Relaxed structures: P4/mmm CoPt(001) on I4/mmm NbGa3(112)

4 cells of CoPt(001) on 1 of NbGa3(112), with [010] along [11-1]; the film is strained by +0.0% and −4.5% in the plane and +2.5% along its normal. The learned potential PET-MAD placed the film on the substrate, for up to three pairs of terminations. DFT then relaxed up to 6 Å on each side of the interface, with the rest of the substrate held and the rest of the film rigid, and the same atoms of each slab alone.

The interface (16 Co, 18 Ga, 6 Nb and 16 Pt atoms), relaxed in r2SCAN+rVV10:
56
Lattice="5.1008 0 0 0 5.3442 0 0 0 40.32" pbc="T T F"
Ga 3.213 5.339 6.663
Ga 0.658 1.387 7.017
Ga 0.656 3.962 7.024
Nb 3.236 2.669 7.187
Ga 2.072 1.311 9.299
Ga 4.693 2.669 9.335
Ga 2.073 4.025 9.302
Nb 4.6 5.342 9.322
Ga 0.901 0 11.612
Ga 3.452 1.336 11.612
Nb 0.901 2.672 11.612
Ga 3.452 4.008 11.612
Ga 4.846 1.334 13.862
Ga 2.297 2.671 13.895
Ga 4.846 4.008 13.862
Nb 2.296 5.343 13.868
Ga 1.109 1.34 16.134
Ga 1.109 4 16.134
Nb 3.707 2.67 16.159
Ga 3.636 5.342 16.153
Ga 2.529 1.319 18.344
Ga 2.529 4.025 18.345
Nb 5.061 5.341 18.375
Ga 4.97 2.668 18.727
Co 1.202 1.296 20.411
Co 1.201 4.036 20.411
Co 3.766 1.287 20.458
Co 3.766 4.042 20.459
Pt 2.498 2.666 22.325
Pt 5.05 2.665 22.284
Pt 2.493 5.338 22.336
Pt 5.05 5.337 22.316
Co 1.219 1.336 24.228
Co 3.779 1.332 24.225
Co 1.219 3.995 24.228
Co 3.779 3.998 24.225
Pt 2.5 2.665 26.132
Pt 5.05 2.665 26.132
Pt 2.5 5.337 26.132
Pt 5.05 5.337 26.132
Co 1.224 1.329 28.034
Co 3.775 1.329 28.034
Co 1.224 4.001 28.034
Co 3.775 4.001 28.034
Pt 2.5 2.665 29.936
Pt 5.05 2.665 29.936
Pt 2.5 5.337 29.936
Pt 5.05 5.337 29.936
Co 1.224 1.329 31.838
Co 3.775 1.329 31.838
Co 1.224 4.001 31.838
Co 3.775 4.001 31.838
Pt 2.5 2.665 33.74
Pt 5.05 2.665 33.74
Pt 2.5 5.337 33.74
Pt 5.05 5.337 33.74

The strained slab of P4/mmm CoPt(001) alone (16 Co and 16 Pt atoms), relaxed in r2SCAN+rVV10:
32
Lattice="5.1008 0 0 0 5.3442 0 0 0 26.88" pbc="T T F"
Co 1.219 1.328 6.798
Co 3.77 1.328 6.798
Co 1.219 4 6.798
Co 3.77 4 6.798
Pt 2.494 2.664 8.668
Pt 5.045 2.664 8.668
Pt 2.494 5.336 8.668
Pt 5.045 5.336 8.668
Co 1.219 1.328 10.576
Co 3.769 1.328 10.576
Co 1.219 4 10.576
Co 3.769 4 10.576
Pt 2.494 2.664 12.489
Pt 5.045 2.664 12.489
Pt 2.494 5.336 12.489
Pt 5.045 5.336 12.489
Co 1.219 1.328 14.391
Co 3.769 1.328 14.391
Co 1.219 4 14.391
Co 3.769 4 14.391
Pt 2.494 2.664 16.293
Pt 5.045 2.664 16.293
Pt 2.494 5.336 16.293
Pt 5.045 5.336 16.293
Co 1.219 1.328 18.195
Co 3.769 1.328 18.195
Co 1.219 4 18.195
Co 3.769 4 18.195
Pt 2.494 2.664 20.097
Pt 5.045 2.664 20.097
Pt 2.494 5.336 20.097
Pt 5.045 5.336 20.097

The interface (16 Co, 18 Ga, 6 Nb and 16 Pt atoms), relaxed in r2SCAN+rVV10:
56
Lattice="5.1008 0 0 0 5.3442 0 0 0 40.32" pbc="T T F"
Ga 3.213 5.339 6.563
Ga 0.658 1.387 6.917
Ga 0.656 3.962 6.923
Nb 3.236 2.669 7.086
Ga 2.072 1.311 9.198
Ga 4.693 2.669 9.235
Ga 2.073 4.025 9.201
Nb 4.6 5.342 9.222
Ga 0.901 0 11.511
Ga 3.452 1.336 11.511
Nb 0.901 2.672 11.511
Ga 3.452 4.008 11.511
Ga 4.855 1.335 13.766
Ga 2.314 2.669 13.797
Ga 4.855 4.003 13.765
Nb 2.302 5.341 13.769
Ga 1.129 1.337 16.041
Ga 1.129 3.996 16.041
Ga 3.69 5.338 16.031
Nb 3.727 2.666 16.069
Ga 2.559 1.296 18.233
Ga 2.56 4.032 18.233
Nb 5.078 5.335 18.262
Ga 5.007 2.662 18.606
Pt 1.253 1.318 20.446
Pt 1.253 3.996 20.443
Pt 3.796 1.313 20.535
Pt 3.796 4.003 20.536
Co 2.513 2.657 22.4
Co 5.091 2.657 22.356
Co 2.504 5.329 22.366
Co 5.097 5.328 22.384
Pt 1.252 1.321 24.289
Pt 3.803 1.318 24.28
Pt 1.252 3.991 24.289
Pt 3.803 3.993 24.28
Co 2.527 2.656 26.185
Co 5.078 2.656 26.185
Co 2.527 5.328 26.185
Co 5.078 5.328 26.185
Pt 1.252 1.32 28.087
Pt 3.803 1.32 28.087
Pt 1.252 3.992 28.087
Pt 3.803 3.992 28.087
Co 2.527 2.656 29.989
Co 5.078 2.656 29.989
Co 2.527 5.328 29.989
Co 5.078 5.328 29.989
Pt 1.252 1.32 31.891
Pt 3.803 1.32 31.891
Pt 1.252 3.992 31.891
Pt 3.803 3.992 31.891
Co 2.527 2.656 33.793
Co 5.078 2.656 33.793
Co 2.527 5.328 33.793
Co 5.078 5.328 33.793

The strained slab of P4/mmm CoPt(001) alone (16 Co and 16 Pt atoms), relaxed in r2SCAN+rVV10:
32
Lattice="5.1008 0 0 0 5.3442 0 0 0 26.88" pbc="T T F"
Pt 1.254 1.318 6.833
Pt 3.805 1.318 6.833
Pt 1.254 3.99 6.833
Pt 3.805 3.99 6.833
Co 2.53 2.654 8.662
Co 5.08 2.655 8.662
Co 2.53 5.326 8.662
Co 5.08 5.327 8.662
Pt 1.254 1.318 10.602
Pt 3.805 1.318 10.602
Pt 1.254 3.99 10.602
Pt 3.805 3.99 10.602
Co 2.53 2.654 12.489
Co 5.08 2.654 12.489
Co 2.53 5.326 12.489
Co 5.08 5.326 12.489
Pt 1.254 1.318 14.391
Pt 3.805 1.318 14.391
Pt 1.254 3.99 14.391
Pt 3.805 3.99 14.391
Co 2.53 2.654 16.293
Co 5.08 2.654 16.293
Co 2.53 5.326 16.293
Co 5.08 5.326 16.293
Pt 1.254 1.318 18.195
Pt 3.805 1.318 18.195
Pt 1.254 3.99 18.195
Pt 3.805 3.99 18.195
Co 2.53 2.654 20.097
Co 5.08 2.654 20.097
Co 2.53 5.326 20.097
Co 5.08 5.326 20.097
